Relaxed point defects in PtAu2 (P-3m1)

Each is one defect in a periodic cell, named by the atoms that it adds and removes. Nearby atoms may have rearranged, and its site needn't be the most stable one. Unless it was free, the lattice is the bulk crystal's, which may come from another functional.

One Pt vacancy (Au32Pt15), relaxed in r2SCAN:
47
Lattice="-8.565 4.945 0 1.4275 -7.4175 -7.082 -8.565 4.945 14.1641" pbc="T T T"
Au -7.135 -0.852 -4.858
Au -2.855 -3.297 -4.741
Au -1.421 -4.126 -2.353
Au -5.716 -1.656 -2.387
Au -2.847 -1.645 -2.326
Au -7.14 0.821 -2.348
Pt -4.295 -2.467 0.002
Pt -1.453 -2.516 0
Pt -8.554 -0.008 -0.002
Pt -5.73 -0.035 0
Pt -2.88 -0.004 -0.004
Pt -7.128 2.449 0.004
Pt -4.282 2.472 0
Au -9.967 4.132 2.224
Au -7.162 4.135 2.23
Au -4.284 -0.828 2.348
Au -5.71 1.648 2.341
Au -2.841 1.64 2.312
Au -8.566 1.656 2.326
Au -7.141 -0.833 2.387
Au -11.427 1.651 2.353
Au -9.993 0.825 4.741
Au -4.275 0.821 4.729
Au -11.418 3.301 4.734
Au -8.562 3.305 4.695
Au -5.713 3.299 4.74
Au -9.98 5.762 4.7
Au -7.136 0.816 4.756
Au -5.736 -1.66 4.858
Pt -8.574 0.024 7.078
Pt -5.685 0.044 7.082
Pt -12.822 2.476 7.086
Pt -9.972 2.507 7.082
Pt -7.148 2.481 7.084
Pt -4.282 2.472 7.082
Pt -11.407 4.94 7.08
Pt -8.565 4.945 7.082
Au -8.562 1.652 9.43
Au -12.855 4.118 9.408
Au -14.281 6.598 9.435
Au -11.417 6.591 9.424
Au -9.987 4.128 9.469
Au -7.15 4.128 9.464
Au -12.848 5.769 11.823
Au -8.568 3.325 11.94
Au -9.968 5.755 11.934
Au -14.289 8.25 11.852

One Au vacancy (Au31Pt16), relaxed in r2SCAN:
47
Lattice="-8.565 4.945 0 1.4275 -7.4175 -7.082 -8.565 4.945 14.1641" pbc="T T T"
Pt -2.845 -4.943 -7.074
Au -1.354 -5.762 -4.743
Au -2.861 -3.293 -4.741
Au -5.748 -3.23 -4.74
Au -8.547 -1.635 -2.369
Au -5.735 -1.634 -2.372
Au -7.14 0.802 -2.369
Au -4.291 -4.112 -2.343
Au -1.427 -4.121 -2.343
Au -2.867 -1.645 -2.343
Pt -4.281 -2.473 0.005
Pt -1.426 -2.459 0.006
Pt -8.566 0 -0.007
Pt -5.711 0.002 -0.008
Pt -2.833 0.012 0.008
Pt -7.14 2.488 0.012
Au -7.135 -0.825 2.331
Au -4.262 -0.816 2.336
Au -11.422 1.649 2.342
Au -8.571 1.666 2.338
Au -5.706 1.655 2.336
Au -9.949 4.196 2.34
Au -5.704 -1.652 4.737
Au -9.991 0.823 4.747
Au -7.133 0.822 4.74
Au -4.272 0.83 4.738
Au -11.412 3.304 4.745
Au -8.565 3.306 4.741
Pt -7.136 -2.434 7.108
Pt -8.531 -0.019 7.107
Pt -5.743 -0.021 7.108
Pt -7.137 2.447 7.09
Pt -12.864 2.482 7.094
Pt -9.989 2.463 7.09
Pt -4.293 2.464 7.088
Pt -11.434 4.94 7.094
Pt -8.567 4.945 7.074
Au -8.534 1.581 9.421
Au -12.925 4.12 9.424
Au -9.996 4.114 9.418
Au -7.135 4.099 9.418
Au -14.319 6.518 9.422
Au -11.438 6.59 9.42
Au -8.564 3.285 11.82
Au -12.855 5.765 11.823
Au -9.989 5.766 11.822
Au -14.277 8.231 11.827
